Relaxed structures: Fm-3m CaO(100) on P-3m1 TiS2(0001)

5 cells of CaO(100) on 6 of TiS2(0001), with [011] along [11-20]; the film is strained by +4.6% and +0.7% in the plane and −1.1% along its normal. The learned potential PET-MAD placed the film on the substrate, for up to three pairs of terminations. DFT then relaxed up to 6 Å on each side of the interface, with the rest of the substrate held and the rest of the film rigid, and the same atoms of each slab alone.

The interface (40 Ca, 40 O, 48 S and 24 Ti atoms), relaxed in r2SCAN+rVV10:
152
Lattice="3.4122 0 0 0 17.7302 0 0 0 53.76" pbc="T T F"
S 1.704 0.979 7.159
S 3.41 3.934 7.159
S 1.704 6.889 7.159
S 3.41 9.844 7.159
S 1.704 12.799 7.159
S 3.41 15.755 7.159
Ti 1.701 2.942 8.57
Ti 3.407 5.897 8.57
Ti 1.701 8.852 8.57
Ti 3.407 11.807 8.57
Ti 1.701 14.762 8.57
Ti 3.407 17.717 8.57
S 3.41 1.965 9.975
S 1.704 4.92 9.975
S 3.41 7.875 9.975
S 1.704 10.83 9.975
S 3.41 13.785 9.975
S 1.704 16.741 9.975
S 1.706 0.985 12.885
S 0 3.94 12.885
S 1.706 6.895 12.885
S 0 9.85 12.885
S 1.706 12.805 12.885
S 0 15.76 12.885
Ti 0 0 14.291
Ti 1.706 2.955 14.291
Ti 0 5.91 14.291
Ti 1.706 8.865 14.291
Ti 0 11.82 14.291
Ti 1.706 14.775 14.291
S 0 1.97 15.698
S 1.706 4.925 15.698
S 0 7.88 15.698
S 1.706 10.835 15.698
S 0 13.79 15.698
S 1.706 16.745 15.698
S 1.706 0.985 18.609
S 0 3.94 18.609
S 1.706 6.895 18.609
S 0 9.85 18.609
S 1.706 12.805 18.609
S 0 15.76 18.609
Ti 0 0 20.015
Ti 1.706 2.955 20.015
Ti 0 5.91 20.015
Ti 1.706 8.865 20.015
Ti 0 11.82 20.015
Ti 1.706 14.775 20.015
S 0 1.97 21.422
S 1.706 4.925 21.422
S 0 7.88 21.422
S 1.706 10.835 21.422
S 0 13.79 21.422
S 1.706 16.745 21.422
S 1.698 0.975 24.34
S 3.404 3.933 24.338
S 1.696 6.904 24.344
S 3.408 9.871 24.357
S 1.694 12.824 24.359
S 3.407 15.765 24.352
Ti 1.704 2.937 25.733
Ti 3.4 5.907 25.718
Ti 1.701 8.886 25.743
Ti 3.404 17.728 25.744
Ti 3.403 11.857 25.754
Ti 1.698 14.797 25.769
S 1.69 4.934 27.146
S 3.406 1.98 27.162
S 0.002 7.883 27.159
S 1.69 10.841 27.172
S 3.405 13.801 27.188
S 1.7 16.761 27.183
Ca 2.345 0.859 30.049
Ca 2.341 15.044 30.048
O 0.654 2.631 30.138
Ca 2.359 4.418 30.069
Ca 2.332 7.951 30.056
O 0.628 9.725 30.149
Ca 2.362 11.485 30.068
O 0.664 13.267 30.137
O 0.62 16.812 30.133
O 0.643 6.179 30.151
O 2.346 0.857 32.405
Ca 0.643 2.631 32.421
O 2.349 4.402 32.418
Ca 0.64 6.182 32.425
O 2.345 7.953 32.418
Ca 0.641 9.721 32.425
O 2.348 11.501 32.417
Ca 0.643 13.271 32.422
O 2.346 15.043 32.406
Ca 0.639 16.816 32.418
Ca 2.347 0.859 34.78
O 0.641 2.632 34.78
Ca 2.347 4.405 34.78
O 0.641 6.178 34.78
Ca 2.347 7.951 34.78
O 0.641 9.724 34.78
Ca 2.347 11.497 34.78
O 0.641 13.27 34.78
Ca 2.347 15.043 34.78
O 0.641 16.816 34.78
O 2.347 0.859 37.152
Ca 0.641 2.632 37.152
O 2.347 4.405 37.152
Ca 0.641 6.178 37.152
O 2.347 7.951 37.152
Ca 0.641 9.724 37.152
O 2.347 11.497 37.152
Ca 0.641 13.27 37.152
O 2.347 15.043 37.152
Ca 0.641 16.816 37.152
Ca 2.347 0.859 39.523
O 0.641 2.632 39.523
Ca 2.347 4.405 39.523
O 0.641 6.178 39.523
Ca 2.347 7.951 39.523
O 0.641 9.724 39.523
Ca 2.347 11.497 39.523
O 0.641 13.27 39.523
Ca 2.347 15.043 39.523
O 0.641 16.816 39.523
O 2.347 0.859 41.894
Ca 0.641 2.632 41.894
O 2.347 4.405 41.894
Ca 0.641 6.178 41.894
O 2.347 7.951 41.894
Ca 0.641 9.724 41.894
O 2.347 11.497 41.894
Ca 0.641 13.27 41.894
O 2.347 15.043 41.894
Ca 0.641 16.816 41.894
Ca 2.349 0.859 44.259
O 0.638 2.631 44.253
Ca 2.349 4.405 44.259
O 0.638 6.177 44.253
Ca 2.349 7.951 44.259
O 0.638 9.723 44.253
Ca 2.349 11.497 44.259
O 0.638 13.269 44.253
Ca 2.349 15.043 44.259
O 0.638 16.815 44.253
O 2.346 0.855 46.563
Ca 0.641 2.63 46.586
O 2.346 4.401 46.563
Ca 0.641 6.176 46.586
O 2.346 7.947 46.563
Ca 0.641 9.722 46.586
O 2.346 11.493 46.563
Ca 0.641 13.268 46.586
O 2.346 15.039 46.563
Ca 0.641 16.814 46.586

The strained slab of Fm-3m CaO(100) alone (40 Ca and 40 O atoms), relaxed in r2SCAN+rVV10:
80
Lattice="3.4122 0 0 0 17.7302 0 0 0 30.24" pbc="T T F"
Ca 2.345 0.86 6.88
O 0.638 2.633 6.897
Ca 2.345 4.406 6.88
O 0.638 6.179 6.897
Ca 2.345 7.952 6.88
O 0.638 9.725 6.897
Ca 2.345 11.498 6.88
O 0.638 13.271 6.897
Ca 2.345 15.044 6.88
O 0.638 16.817 6.897
O 2.345 0.861 9.195
Ca 0.639 2.633 9.205
O 2.345 4.407 9.195
Ca 0.639 6.179 9.205
O 2.345 7.953 9.195
Ca 0.639 9.725 9.205
O 2.345 11.499 9.195
Ca 0.639 13.271 9.205
O 2.345 15.045 9.195
Ca 0.639 16.817 9.205
Ca 2.345 0.861 11.564
O 0.639 2.634 11.564
Ca 2.345 4.407 11.564
O 0.639 6.18 11.564
Ca 2.345 7.953 11.564
O 0.639 9.726 11.564
Ca 2.345 11.499 11.564
O 0.639 13.272 11.564
Ca 2.345 15.045 11.564
O 0.639 16.818 11.564
O 2.345 0.861 13.935
Ca 0.639 2.634 13.935
O 2.345 4.407 13.935
Ca 0.639 6.18 13.935
O 2.345 7.953 13.935
Ca 0.639 9.726 13.935
O 2.345 11.499 13.935
Ca 0.639 13.272 13.935
O 2.345 15.045 13.935
Ca 0.639 16.818 13.935
Ca 2.345 0.861 16.306
O 0.639 2.634 16.306
Ca 2.345 4.407 16.306
O 0.639 6.18 16.306
Ca 2.345 7.953 16.306
O 0.639 9.726 16.306
Ca 2.345 11.499 16.306
O 0.639 13.272 16.306
Ca 2.345 15.045 16.306
O 0.639 16.818 16.306
O 2.345 0.861 18.678
Ca 0.639 2.634 18.678
O 2.345 4.407 18.678
Ca 0.639 6.18 18.678
O 2.345 7.953 18.678
Ca 0.639 9.726 18.678
O 2.345 11.499 18.678
Ca 0.639 13.272 18.678
O 2.345 15.045 18.678
Ca 0.639 16.818 18.678
Ca 2.347 0.861 21.043
O 0.637 2.633 21.037
Ca 2.347 4.407 21.043
O 0.637 6.179 21.037
Ca 2.347 7.953 21.043
O 0.637 9.725 21.037
Ca 2.347 11.499 21.043
O 0.637 13.271 21.037
Ca 2.347 15.045 21.043
O 0.637 16.817 21.037
O 2.344 0.857 23.347
O 2.344 4.403 23.347
O 2.344 7.949 23.347
O 2.344 11.495 23.347
O 2.344 15.041 23.347
Ca 0.64 2.632 23.37
Ca 0.64 6.178 23.37
Ca 0.64 9.724 23.37
Ca 0.64 13.27 23.37
Ca 0.64 16.816 23.37
